Relaxed structures: amorphous SiO2/HfO2 with an oxide layer of 75% Tb and 25% Po

Each slab has the added oxide between SiO2 below and HfO2 above. Learned potentials melted, quenched and relaxed it. DFT then relaxed only its middle, for up to 12 steps.

A slab (Hf24O109Po2Si24Tb6), relaxed in r2SCAN:
165
Lattice="10.5 0 0 0 10.5 0 0 0 29" pbc="T T F"
O 1.223 1.496 5.185
O 0.797 4.043 5.178
O 8.543 4.627 5.154
O 10.306 6.548 5.176
O 5.775 4.204 5.415
O 3.434 2.932 5.469
O 0.224 9.252 5.514
Si 10.056 5 5.658
Si 1.808 2.898 5.794
Si 1.114 0.074 5.966
Si 7.151 4.893 5.978
O 6.842 6.506 6.01
O 2.092 7.518 6.006
O 2.669 10.062 6.02
Si 0.482 7.724 6.058
O 4.549 8.046 6.316
Si 4.738 3.371 6.372
Si 3.081 8.616 6.654
Si 5.918 7.465 6.947
O 5.706 2.26 7.142
O 0.391 0.531 7.334
O 10.038 4.964 7.289
O 1.788 3.089 7.431
O 7.397 4.171 7.425
O 6.677 8.809 7.429
O 8.363 1.619 7.519
O 4.088 4.281 7.568
O 0.072 7.45 7.634
Si 7.131 2.637 7.909
Si 9.507 0.617 8.142
O 5.611 6.534 8.239
O 2.691 8.867 8.219
O 8.942 9.605 8.246
Si 2.647 4.184 8.304
O 1.87 5.605 8.293
Si 0.286 5.98 8.314
Si 7.537 9.067 8.774
O 6.772 10.373 9.446
O 6.953 2.774 9.495
O 9.89 1.253 9.567
Si 5.034 6.704 9.727
Si 3.305 9.167 9.703
O 10.229 5.968 9.801
O 7.666 7.894 9.822
O 4.653 8.25 9.836
O 4.081 0.088 9.898
O 2.793 3.678 9.87
O 3.633 6.01 10.104
Si 5.6 10.42 10.534
O 10.128 3.594 10.823
O 5.976 6.093 10.945
O 2.278 8.981 10.947
Si 9.81 2.022 10.96
Si 2.953 4.849 10.998
Si 6.908 2.437 11.052
Si 10.434 5.144 11.194
O 5.684 1.407 11.33
O 8.308 1.851 11.581
O 1.531 5.244 11.624
O 5.776 9.491 11.819
O 0.361 1.329 11.927
O 6.557 3.737 11.902
Tb 7.866 7.248 11.86
O 4.07 4.63 12.231
Si 5.684 5.032 12.197
O 9.428 5.779 12.237
Si 2.098 9.132 12.59
O 2.328 0.263 13.038
O 0.772 8.502 13.156
Tb 4.728 0.269 13.262
Si 1.173 1.432 13.321
O 3.512 8.667 13.312
O 6.342 5.754 13.454
O 8.133 8.546 13.507
O 1.875 2.863 13.565
O 4.905 2.265 14.321
O 0.171 1.224 14.558
Tb 3.349 4.022 14.75
O 6.162 10.16 14.737
Si 7.277 8.97 14.821
O 3.15 6.21 14.861
Tb 10.227 8.095 15.083
O 7.985 3.647 15.21
Tb 10.306 3.187 15.341
O 9.037 6.194 15.337
O 6.455 7.631 15.328
Po 3.673 8.004 15.379
Hf 7.189 5.765 15.458
Po 6.444 2.362 15.735
O 8.528 9.372 15.781
O 1.862 8.831 15.856
O 1.603 4.138 16.037
O 5.452 4.225 15.978
O 10.068 2.92 17.511
O 7.099 5.653 17.612
O 10.499 8.174 17.568
O 3.526 3.041 17.711
O 3.676 8.207 17.683
O 3.453 0.234 17.849
O 0.12 0.297 17.805
O 6.683 0.483 17.797
O 6.934 3.111 17.809
O 3.455 5.55 17.874
O 6.75 8.359 17.892
Hf 1.759 4.348 18.04
O 10.43 5.424 17.986
Hf 1.671 9.502 17.953
Tb 8.663 9.553 17.975
Hf 5.115 4.273 18.166
Hf 8.697 4.302 18.273
Hf 5.191 9.548 18.34
Hf 10.409 1.631 19.302
Hf 3.379 1.669 19.309
Hf 10.466 6.975 19.309
Hf 6.929 1.705 19.406
O 1.599 2.837 19.369
Hf 3.455 6.951 19.38
Hf 6.957 7.008 19.363
O 1.734 8.129 19.445
O 5.161 2.848 19.602
O 8.732 8.013 19.563
O 8.689 2.887 19.661
O 5.269 5.59 19.734
O 1.699 0.334 19.795
O 8.656 0.401 19.785
O 1.741 5.614 19.801
O 8.604 5.557 19.833
O 5.143 8.131 19.796
O 5.167 0.358 19.872
O 3.433 1.489 21.479
O 6.938 1.49 21.479
O 10.427 1.493 21.484
O 3.442 6.744 21.484
O 6.937 6.742 21.488
O 10.436 6.745 21.492
O 3.437 4.216 21.669
O 6.936 4.215 21.678
O 10.434 4.219 21.682
O 3.433 9.464 21.678
O 6.936 9.462 21.68
O 10.432 9.464 21.684
Hf 1.683 0.081 21.967
Hf 5.185 0.078 21.961
Hf 8.682 0.082 21.968
Hf 1.687 5.335 21.968
Hf 5.187 5.333 21.966
Hf 8.684 5.334 21.974
Hf 3.435 2.747 23.06
Hf 6.933 2.742 23.065
Hf 10.433 2.746 23.068
Hf 3.436 7.995 23.071
Hf 6.934 7.995 23.074
Hf 10.434 7.998 23.078
O 1.682 1.454 23.435
O 5.185 1.45 23.43
O 8.68 1.451 23.441
O 1.693 6.703 23.443
O 5.186 6.7 23.444
O 8.683 6.702 23.45
O 1.688 3.895 23.49
O 5.182 3.892 23.491
O 8.682 3.893 23.498
O 1.684 9.146 23.498
O 5.184 9.144 23.494
O 8.682 9.146 23.502

A slab (Hf24O109Po2Si24Tb6), relaxed in r2SCAN:
165
Lattice="10.5 0 0 0 10.5 0 0 0 29" pbc="T T F"
O 4.267 8.167 5.008
O 4.216 2.88 5.137
O 5.078 5.465 5.062
O 3.462 0.288 5.251
O 9.48 2.924 5.449
O 1.594 2.156 5.531
O 6.843 3.628 5.501
O 1.657 8.867 5.647
Si 5.203 6.975 5.688
Si 3.172 1.799 5.808
Si 5.261 3.991 5.762
O 6.788 7.422 5.79
Si 3.259 9.254 5.759
O 10.28 0.239 5.884
O 8.656 5.58 5.971
O 9.494 8.159 6.02
Si 0.085 1.847 6.08
Si 8.335 3.964 6.075
Si 0.212 9.227 6.371
Si 8.275 7.118 6.452
O 4.516 6.729 7.127
O 3.715 9.208 7.329
O 3.427 1.845 7.419
O 4.916 3.97 7.374
O 0.013 2.103 7.681
O 8.313 3.641 7.656
O 0.502 9.185 7.989
O 8.092 7.309 8.072
Si 3.869 7.798 8.127
Si 4.4 2.756 8.347
Si 9.313 2.744 8.55
O 2.362 7.375 8.555
O 5.733 1.923 8.742
O 6.582 10.039 8.981
O 8.37 1.554 9.152
Si 1.096 8.271 9.176
O 4.88 7.963 9.425
Si 6.862 1.066 9.509
Si 8.639 7.187 9.589
O 3.634 3.095 9.709
O 9.982 3.612 9.71
O 10.199 7.618 9.691
Si 6.174 8.836 9.969
O 8.51 5.701 10.184
O 7.518 8.052 10.379
O 1.802 9.114 10.363
Si 9.646 4.765 10.844
O 2.543 1.024 11.087
O 6.804 1.015 11.13
Si 3.063 2.571 11.139
O 0.459 5.634 11.139
O 5.519 9.379 11.369
O 1.766 3.479 11.456
O 3.004 5.9 11.562
Si 1.871 10.128 11.659
Si 1.732 5.072 11.999
Tb 3.948 7.723 12.056
Po 10.176 2.033 12.178
O 9.246 3.958 12.166
O 4.128 2.838 12.299
O 0.43 10.416 12.335
Si 6.39 10.461 12.35
O 2.703 9.393 12.816
O 8.563 1.587 13.234
O 7.443 9.662 13.188
O 5.299 0.753 13.281
O 5.373 7.071 13.336
O 6.458 3.218 13.408
Si 5.065 2.383 13.537
O 1.413 4.973 13.555
O 0.697 2.177 13.893
Si 7.713 2.57 14.233
Tb 0.943 10.188 14.702
Si 5.795 7.121 14.887
O 4.466 2.495 15.023
O 8.676 3.615 15.036
Hf 0.69 3.946 15.117
O 7.418 6.971 15.163
O 10.288 8.312 15.151
O 7.069 1.519 15.282
Tb 7.975 9.172 15.27
O 5.574 8.675 15.409
O 5.105 5.829 15.599
O 9.578 0.253 15.787
O 10.354 5.668 15.843
Tb 4.953 0.219 15.976
O 2.622 10.017 15.987
O 2.327 3.833 16.133
Si 0.05 7.227 16.333
Hf 4.485 4.145 16.52
Tb 8.085 5.306 16.504
O 0.19 2.566 16.665
Po 8.768 1.681 16.951
O 1.494 7.462 17.044
O 7.08 10.323 17.114
O 6.39 4.069 17.402
O 9.335 7.321 17.444
O 4.209 0.059 17.971
Hf 1.762 2.628 17.997
O 3.817 2.721 17.973
O 3.746 5.267 17.979
Hf 2.444 9.399 17.995
O 8.949 4.301 18.326
O 1.511 0.666 18.372
O 9.162 0.591 18.642
O 3.56 7.871 18.613
Hf 2.172 6.354 18.733
O 1.531 4.372 18.881
O 7.33 7.967 18.965
Hf 7.401 9.904 19.038
O 0.619 8.921 19.147
Hf 7.142 4.08 19.534
Hf 9.402 7.574 19.547
O 0.402 2.355 19.705
Hf 4.098 4.131 19.721
Hf 4.328 0.869 19.801
O 5.647 2.696 19.821
O 5.704 5.429 19.837
O 0.376 6.251 19.755
Hf 0.266 0.329 19.99
Hf 10.167 4.236 20.01
Tb 5.238 7.567 20.035
O 5.744 9.91 20.037
O 8.458 5.809 20.329
O 2.973 9.933 20.253
O 3.078 2.451 20.373
O 8.463 2.858 20.398
O 3.239 5.962 20.4
O 8.937 9.469 20.387
O 1.585 0.765 21.961
O 6.834 0.762 21.961
O 1.584 4.263 21.963
O 6.832 4.264 21.963
O 1.584 7.764 21.96
O 6.835 7.76 21.96
O 4.112 0.765 22.162
O 9.364 0.761 22.161
O 4.112 4.267 22.161
O 9.362 4.259 22.162
O 4.113 7.765 22.159
O 9.363 7.762 22.159
Hf 3.002 2.515 22.446
Hf 8.251 2.51 22.447
Hf 3.001 6.016 22.446
Hf 8.252 6.011 22.445
Hf 3.002 9.514 22.446
Hf 8.252 9.513 22.446
Hf 0.34 0.76 23.549
Hf 5.587 0.763 23.548
Hf 0.338 4.259 23.548
Hf 5.587 4.264 23.549
Hf 0.337 7.76 23.547
Hf 5.59 7.763 23.547
O 1.635 2.512 23.919
O 6.882 2.512 23.918
O 1.636 6.014 23.919
O 6.886 6.015 23.92
O 1.635 9.512 23.919
O 6.884 9.515 23.917
O 4.442 2.516 23.974
O 9.694 2.51 23.973
O 4.444 6.017 23.973
O 9.695 6.011 23.971
O 4.444 9.513 23.973
O 9.694 9.511 23.973

A slab (Hf24O109Po2Si24Tb6), relaxed in r2SCAN:
165
Lattice="10.5 0 0 0 10.5 0 0 0 29" pbc="T T F"
O 6.141 0.869 5.103
O 4.824 8.987 5.224
O 6.362 3.542 5.329
O 5.346 5.989 5.281
O 8.602 1.873 5.39
O 3.577 0.885 5.723
Si 7.016 2.098 5.73
Si 4.957 0.007 5.831
O 0.947 1.643 5.864
O 10.083 3.88 5.853
O 9.335 6.486 5.914
Si 5.143 7.518 5.891
O 1.465 5.712 5.957
Si 9.977 2.309 6.199
Si 5.979 4.816 6.259
Si 10.425 5.354 6.409
O 6.708 7.78 6.371
Si 2.174 0.802 6.544
O 1.809 9.721 6.515
Si 7.979 6.825 6.789
O 3.753 7.246 6.754
O 7.331 5.355 6.978
Si 2.366 6.455 7.108
O 6.782 2.084 7.342
O 5.356 10.391 7.428
O 5.014 4.557 7.54
O 9.706 1.882 7.745
O 1.222 7.476 7.653
Si 1.21 9.049 7.863
O 10.347 5.186 8.024
O 2.41 1.189 8.14
O 8.545 7.534 8.109
O 10.334 9.829 8.138
Si 6.513 0.741 8.199
O 2.702 5.34 8.235
O 7.905 10.429 8.218
Si 9.359 0.531 8.579
Si 4.13 4.897 8.856
O 1.986 9.439 9.259
Si 2.599 0.414 9.541
Si 10.299 4.86 9.586
O 6.234 1.244 9.707
O 4.766 6.056 9.74
Si 8.546 7.131 9.727
O 3.752 3.621 9.823
O 4.059 0.007 10.034
O 9.18 3.844 10.049
O 7.374 6.002 9.974
O 9.593 0.897 10.152
O 1.217 4.281 10.152
O 9.936 6.391 10.159
O 2.059 1.641 10.484
Si 2.357 3.24 10.593
Si 5.332 0.538 10.834
Si 5.971 5.982 10.8
O 8.154 8.321 10.797
O 6.099 9.804 11.547
Si 10.023 1.031 11.711
O 6.003 4.628 11.671
O 5.86 7.286 11.704
Tb 8.232 4.198 11.9
Si 6.964 8.456 11.946
O 4.931 1.416 12.099
O 0.622 10.43 12.063
O 0.077 2.516 12.239
O 2.558 3.466 12.226
O 8.634 0.906 12.576
O 8.613 6.082 12.736
O 0.813 7.974 12.827
O 3.022 9.587 12.988
Si 1.435 9.447 13.104
Si 1.2 3.291 13.203
Tb 4.98 3.277 13.188
O 7.23 2.929 13.493
O 7.086 8.601 13.529
O 0.528 4.705 13.562
Hf 10.241 6.553 13.613
Tb 4.938 10.16 13.72
Si 8.098 1.633 13.958
O 1.659 2.463 14.514
O 0.961 9.925 14.602
O 3.845 4.286 14.703
O 7.148 0.592 14.765
O 4.622 1.691 14.914
O 9.354 2.073 14.855
O 9.487 7.247 15.287
O 2.32 7.105 15.363
Hf 0.45 1.103 15.645
Tb 7.218 7.917 15.759
O 5.33 9.387 15.764
Hf 3.659 5.841 15.932
O 5.655 6.306 16.063
Hf 3.421 2.78 16.162
Tb 0.778 8.217 16.42
Po 6.131 0.588 16.634
O 2.231 1.056 16.628
O 10.049 10.123 16.663
O 2.21 4.477 16.772
Po 9.674 4.49 17.166
O 4.734 3.978 17.311
O 7.459 9.682 17.333
O 10.442 2.482 17.388
O 0.272 6.34 17.581
O 4.173 1.637 17.888
O 7.345 7.066 17.882
O 7.681 1.66 17.97
O 3.782 6.337 18.014
O 7.839 4.393 18.144
Hf 5.978 5.607 18.1
O 2.289 8.719 18.161
Hf 2.754 0.151 18.389
Hf 9.238 0.309 18.357
Hf 1.826 5.477 18.561
O 0.756 0.558 18.82
O 10.484 4.374 19.047
O 4.656 9.56 18.991
Tb 6.991 8.652 19.36
Hf 0.75 2.46 19.517
Hf 4.278 2.892 19.49
O 2.423 3.792 19.462
Hf 3.789 7.833 19.451
Hf 7.43 2.83 19.559
O 8.938 9.433 19.6
O 5.838 4.179 19.672
O 5.596 6.868 19.846
O 2.626 1.414 20.032
O 5.866 1.625 20.037
O 9.287 1.853 19.986
O 2.242 6.684 20.085
O 0.562 2.735 21.671
O 4.056 2.737 21.669
O 7.563 2.735 21.668
O 0.561 7.984 21.666
O 4.056 7.987 21.666
O 7.563 7.985 21.663
O 0.565 0.208 21.86
O 4.064 0.212 21.86
O 7.565 0.21 21.861
O 0.566 5.457 21.861
O 4.063 5.461 21.86
O 7.565 5.459 21.855
Hf 5.816 6.576 22.147
Hf 9.316 6.576 22.148
Hf 2.313 1.329 22.153
Hf 5.815 1.327 22.152
Hf 9.316 1.326 22.153
Hf 2.314 6.578 22.152
Hf 7.566 3.993 23.248
Hf 4.063 9.243 23.25
Hf 7.565 9.239 23.248
Hf 0.565 3.991 23.255
Hf 4.064 3.994 23.252
Hf 0.564 9.24 23.25
O 2.313 2.701 23.625
O 5.813 2.702 23.62
O 9.315 2.699 23.623
O 9.313 7.948 23.618
O 2.312 7.951 23.621
O 5.814 7.95 23.615
O 2.317 5.144 23.682
O 5.817 5.142 23.675
O 9.313 5.142 23.677
O 2.315 10.393 23.679
O 5.814 10.391 23.678
O 9.315 10.389 23.68

A slab (Hf24O109Po2Si24Tb6), relaxed in r2SCAN:
165
Lattice="10.5 0 0 0 10.5 0 0 0 29" pbc="T T F"
O 1.266 4.502 5.108
O 0.423 7.21 5.217
O 9.204 5.132 5.285
O 2.024 1.841 5.434
O 6.231 4.824 5.473
O 7.524 7.031 5.542
O 1.295 9.807 5.501
O 6.347 9.361 5.623
Si 0.225 5.643 5.673
O 9.134 9.117 5.656
O 3.734 3.728 5.817
Si 2.143 3.384 5.937
Si 7.704 5.474 5.879
Si 0.193 8.676 5.941
O 3.873 10.435 6.025
Si 7.675 8.526 6.103
Si 2.305 0.413 6.167
Si 4.957 4.532 6.501
Si 5.14 9.681 6.698
O 4.251 5.845 7.14
O 0.579 5.734 7.266
O 7.866 5.01 7.428
O 4.654 8.32 7.437
O 1.551 3.405 7.479
O 0.396 8.59 7.533
O 5.615 3.677 7.718
O 7.579 8.41 7.729
O 2.048 0.667 7.751
O 5.914 10.472 7.9
O 7.849 2.363 8.167
Si 7.139 3.821 8.247
Si 4.088 7.032 8.227
Si 1.022 4.642 8.391
O 2.556 7.418 8.578
Si 7.001 9.549 8.723
O 10.285 1.241 8.799
Si 1.189 8.236 8.881
O 10.178 4.212 9.121
Si 1.267 0.696 9.161
Si 8.754 1.454 9.164
O 8.153 10.488 9.283
O 4.984 6.614 9.491
O 2.156 4.975 9.573
O 1.381 9.657 9.665
O 7.135 4.18 9.839
O 0.181 7.438 9.888
O 6.368 8.792 9.983
O 1.855 1.735 10.256
O 3.995 0.181 10.373
Po 3.946 2.164 10.368
O 8.591 2.186 10.631
Si 5.555 7.577 10.691
Si 7.208 3.052 11.044
O 5.966 2.099 11.059
Tb 9.77 4.16 11.133
Si 2.228 5.17 11.222
O 4.177 8.218 11.3
Si 0.146 7.257 11.526
Si 3.966 9.752 11.734
O 3.747 4.975 11.778
O 1.627 6.56 11.754
O 6.43 6.833 11.774
O 1.287 4 11.871
O 9.461 6.19 11.895
O 7.804 3.857 12.299
O 3.736 2.53 12.376
O 0.037 8.537 12.467
O 5.29 10.235 12.491
O 2.647 9.921 12.626
O 10.257 0.885 13.073
Si 4.165 4.053 13.099
Tb 7.554 5.873 13.246
O 7.694 10.393 13.473
Tb 1.466 2.467 13.565
Si 6.102 0.065 13.802
O 5.52 4.62 13.775
Hf 1.036 9.709 13.77
Si 9.01 0.614 14.105
O 3.057 3.892 14.245
O 5.804 1.538 14.368
O 1.723 0.775 14.895
O 5.614 9.458 14.902
O 8.584 1.89 14.957
O 6.626 7.024 15.045
O 0.538 3.718 15.146
O 9.542 6.333 15.052
O 9.768 10.003 15.083
O 1.161 8.408 15.41
O 7.674 4.361 15.665
Hf 6.786 2.375 15.831
Si 6.379 8.424 15.869
Hf 5.721 5.393 15.996
O 3.877 5.978 16.065
Hf 9.705 8.127 16.15
Po 9.722 4.737 16.322
Tb 2.854 3.933 16.427
O 7.82 8.934 16.364
O 5.207 3.517 16.529
Tb 3.025 7.971 16.603
Tb 0.821 0.556 16.932
O 6.777 0.953 17.133
O 5.394 8.151 17.131
O 1.508 5.366 17.418
O 2.007 2.242 17.496
O 2.62 9.966 17.494
O 9.352 6.702 17.602
O 9.461 1.644 17.878
O 9.935 9.232 17.918
O 6.051 5.762 17.955
Hf 8.138 0.036 18.182
O 2.458 7.643 18.644
O 3.62 3.92 18.918
O 7.575 8.794 19.13
O 7.472 3.632 19.155
Hf 2.217 5.768 19.199
Hf 5.898 7.617 19.157
Hf 5.626 4.418 19.346
Hf 2.242 2.366 19.431
Hf 9.231 7.511 19.388
Hf 2.832 9.708 19.433
Hf 9.167 2.698 19.581
O 0.558 3.469 19.637
O 1.058 0.695 19.731
O 4.555 8.862 19.651
O 3.778 0.993 19.852
O 7.958 1.024 19.89
O 4.404 6.112 19.878
O 0.458 6.433 19.912
O 7.622 6.412 19.912
O 2.395 4.721 21.502
O 5.899 4.713 21.505
O 9.395 4.716 21.502
O 2.39 9.967 21.502
O 5.896 9.964 21.507
O 9.387 9.967 21.505
O 2.396 1.991 21.703
O 5.896 1.988 21.71
O 9.393 1.992 21.706
O 2.393 7.244 21.688
O 5.892 7.237 21.695
O 9.39 7.241 21.692
Hf 0.642 0.877 21.991
Hf 4.143 0.877 21.998
Hf 7.644 0.874 21.999
Hf 0.642 6.126 21.98
Hf 4.141 6.124 21.985
Hf 7.643 6.122 21.985
Hf 2.396 3.463 23.088
Hf 5.897 3.459 23.092
Hf 9.397 3.462 23.09
Hf 2.392 8.707 23.081
Hf 5.893 8.705 23.086
Hf 9.392 8.706 23.084
O 0.646 2.311 23.519
O 4.145 2.311 23.524
O 7.647 2.309 23.526
O 7.647 4.75 23.46
O 0.644 4.752 23.453
O 4.143 4.75 23.457
O 0.643 7.556 23.508
O 4.14 7.555 23.512
O 7.642 7.553 23.512
O 0.638 9.996 23.456
O 4.138 9.995 23.46
O 7.641 9.994 23.465

A slab (Hf24O109Po2Si24Tb6), relaxed in r2SCAN:
165
Lattice="10.5 0 0 0 10.5 0 0 0 29" pbc="T T F"
O 4.432 2.27 5.086
O 1.666 3.479 5.203
O 6.175 0.134 5.372
O 9.395 3.806 5.43
O 7.003 2.709 5.504
Si 5.783 1.675 5.813
Si 3.135 2.977 5.819
O 8.606 9.774 5.755
O 7.207 5.324 6.046
O 6.801 7.912 6.028
O 0.163 8.031 6.078
Si 0.353 3.848 6.154
Si 7.929 3.869 6.157
Si 7.053 9.508 6.198
O 0.58 0.2 6.312
O 3.737 4.37 6.384
O 2.503 6.864 6.531
Si 10.016 9.482 6.495
O 2.725 1.775 6.825
O 0.433 5.36 6.771
Si 6.63 6.561 6.933
Si 0.928 6.899 6.984
Si 3.577 5.791 7.13
O 5.041 6.431 7.222
Si 1.262 1.297 7.314
O 0.365 2.667 7.301
O 5.627 1.62 7.448
O 8.175 3.65 7.743
O 6.676 9.743 7.771
O 9.646 9.429 8.063
O 7.392 6.573 8.378
Si 6.426 0.661 8.505
O 0.65 7.372 8.539
O 2.892 5.455 8.562
O 1.536 0.612 8.743
O 7.923 1.244 8.768
Si 8.402 2.732 9.022
Si 10.243 8.517 9.27
O 9.919 2.674 9.481
O 5.504 0.39 9.763
Si 7.805 6.744 10.003
O 8.987 7.87 10.05
O 1.535 3.954 10.131
Si 2.616 5.17 10.132
Si 1.509 0.277 10.301
O 7.547 3.175 10.295
O 0.576 9.427 10.372
Si 0.388 3.008 10.696
O 3.036 0.122 10.762
O 4.007 4.703 10.796
O 8.418 5.441 10.767
Si 4.522 0.721 10.991
O 2.04 6.365 11.073
O 6.674 7.19 11.13
O 0.903 1.517 11.194
O 4.658 2.244 11.412
Si 8.253 3.985 11.514
O 9.882 3.616 11.847
O 3.489 8.288 12.076
O 5.212 10.332 12.188
Si 2.522 7.013 12.513
O 7.362 3.553 12.741
Po 4.016 3.88 12.682
Si 6.814 7.08 12.787
O 2.107 3.481 12.894
Si 4.515 9.105 12.994
O 9.145 1.243 13.095
Po 9.175 9.671 13.116
O 8.313 7.528 13.254
O 3.497 5.985 13.368
O 1.328 7.629 13.383
Tb 6.689 1.647 13.5
O 5.65 8.055 13.454
O 6.527 5.776 13.682
Tb 0.419 2.356 13.823
O 7.348 10.047 13.915
O 4.51 1.842 14.088
O 1.892 0.817 14.272
O 3.87 9.722 14.349
Si 3.442 0.806 14.747
O 9.084 4.05 14.949
O 9.797 9.522 14.988
Tb 8.671 6.216 15.154
Tb 5.04 6.484 15.289
Tb 1.463 8.548 15.355
O 7.407 1.913 15.661
O 10.139 1.962 15.945
Si 8.754 2.825 15.92
O 10.435 7.069 16.001
O 3.241 7.338 16.009
O 6.953 7.451 16.001
Tb 7.683 9.745 16.133
O 3.573 0.936 16.324
O 6.012 0.064 17.518
O 8.542 3.167 17.527
O 5.213 5.652 17.53
O 1.619 3.093 17.713
O 8.596 5.838 17.679
O 1.546 8.416 17.69
O 8.684 0.576 17.792
O 5.106 2.804 17.807
O 8.588 8.422 17.756
O 1.507 0.577 17.88
O 1.595 5.884 17.927
O 5.119 8.154 17.904
Hf 3.233 1.897 18.024
Hf 10.378 7.118 18.038
Hf 6.867 1.842 18.078
Hf 10.46 1.837 18.059
Hf 6.875 7.148 18.125
Hf 3.275 7.19 18.061
Hf 5.109 4.433 19.235
Hf 1.611 4.471 19.304
Hf 8.613 4.537 19.292
Hf 1.59 9.709 19.33
Hf 5.209 9.686 19.263
O 10.299 3.347 19.436
Hf 8.661 9.742 19.374
O 3.355 3.402 19.522
O 6.925 3.365 19.487
O 3.325 8.652 19.512
O 3.544 0.65 19.607
O 6.924 8.592 19.625
O 10.37 8.588 19.552
O 3.493 5.892 19.705
O 6.868 5.862 19.726
O 10.287 5.869 19.747
O 10.341 0.64 19.788
O 6.882 0.681 19.786
O 1.639 4.744 21.419
O 5.138 4.747 21.418
O 8.647 4.746 21.419
O 1.64 9.995 21.419
O 5.141 9.998 21.418
O 8.647 9.994 21.419
O 1.639 2.023 21.615
O 5.136 2.026 21.611
O 8.637 2.023 21.616
O 1.636 7.272 21.618
O 5.135 7.274 21.615
O 8.633 7.272 21.617
Hf 3.387 0.911 21.902
Hf 6.886 0.913 21.903
Hf 10.388 0.909 21.902
Hf 3.385 6.162 21.904
Hf 6.884 6.161 21.905
Hf 10.385 6.16 21.905
Hf 1.639 3.496 23.004
Hf 5.136 3.497 23.002
Hf 8.64 3.496 23.003
Hf 1.637 8.747 23.004
Hf 5.136 8.747 23.003
Hf 8.637 8.746 23.004
O 3.389 2.35 23.428
O 6.885 2.351 23.428
O 10.388 2.35 23.426
O 3.386 4.792 23.377
O 6.888 4.79 23.374
O 10.389 4.791 23.379
O 3.387 7.602 23.429
O 6.882 7.6 23.431
O 10.384 7.6 23.429
O 3.386 10.042 23.375
O 6.888 10.041 23.373
O 10.389 10.04 23.377
